Relaxed surfaces of CaIrO3 (Pnma)

Miller indices refer to the conventional cell with roughly a = 5.6 Å, b = 7.6 Å, c = 5.3 Å. A slab's termination, or an adsorbate's site, needn't be the most stable one. Unless it was free, the lattice is the bulk crystal's, which may come from another functional.

A (010) slab with CH3 added as an adsorbate (CCa4H3Ir4O12, net moment 2.1 μB), relaxed in RPBE with the first 10 atoms held:
24
Lattice="5.4123 0 0 0 5.6952 0 0 0 21.284" pbc="T T F"
O 3.085 2.711 6.222
O 5.034 5.559 6.222
Ca 2.802 0.406 6.467
Ca 5.317 3.253 6.467
O 1.042 1.723 7.793
O 1.664 4.571 7.793
Ir 0 0 8.209
Ir 2.706 2.848 8.209
O 3.748 1.124 8.625
O 4.37 3.972 8.625
O 0.664 0.25 10.129
O 2.18 3.062 10.106
Ca 5.356 2.532 10.248
Ca 2.913 5.346 10.308
O 4.067 1.2 11.725
O 4.314 4.044 11.747
Ir 0.281 5.546 12.151
Ir 2.778 2.699 12.31
O 1.392 1.363 12.655
O 1.569 4.235 12.704
C 3.38 2.591 14.29
H 4.332 3.13 14.385
H 3.512 1.537 14.561
H 2.609 3.056 14.917
